Relaxed crystal structures

Zr2CoCuGe2 (P3m1), relaxed in r2SCAN:
{"group": "P3m1", "cell": {"a": 4.109, "c": 6.583}, "sites": [["Zr", "1a", 0, 0, 0], ["Zr", "1a", 0, 0, 0.4824], ["Co", "1b", "1/3", "2/3", 0.155], ["Cu", "1c", "2/3", "1/3", 0.6763], ["Ge", "1b", "1/3", "2/3", 0.7625], ["Ge", "1c", "2/3", "1/3", 0.25]]}

Zr2CoCuGe2 (Pmc21), relaxed in r2SCAN:
{"group": "Pmc2_1", "cell": {"a": 3.928, "b": 7.356, "c": 6.607}, "sites": [["Zr", "2a", 0, 0.4415, 0.02], ["Zr", "2b", 0.5, 0.053, 0.9903], ["Co", "2a", 0, 0.8122, 0.1345], ["Cu", "2b", 0.5, 0.6821, 0.8483], ["Ge", "2a", 0, 0.8674, 0.7696], ["Ge", "2b", 0.5, 0.6469, 0.2347]]}

Ba2Zn3Ge5 (Ibam), relaxed in r2SCAN:
{"group": "Ibam", "cell": {"a": 10.386, "b": 13.092, "c": 6.519}, "sites": [["Ba", "8j", 0.2483, 0.3746, 0], ["Zn", "4a", 0, 0, 0.25], ["Zn", "8j", 0.12, 0.6262, 0], ["Ge", "4b", 0.5, 0, 0.25], ["Ge", "8g", 0, 0.2442, 0.25], ["Ge", "8j", 0.1302, 0.1181, 0]]}

Ba2Zn3Ge5 (P-4m2), relaxed in r2SCAN:
{"group": "P-4m2", "cell": {"a": 4.691, "c": 10.08}, "sites": [["Ba", "2g", 0, 0.5, 0.2461], ["Zn", "1a", 0, 0, 0], ["Zn", "1b", 0.5, 0.5, 0], ["Zn", "1c", 0.5, 0.5, 0.5], ["Ge", "1d", 0, 0, 0.5], ["Ge", "2g", 0, 0.5, 0.6194], ["Ge", "2g", 0, 0.5, 0.8758]]}
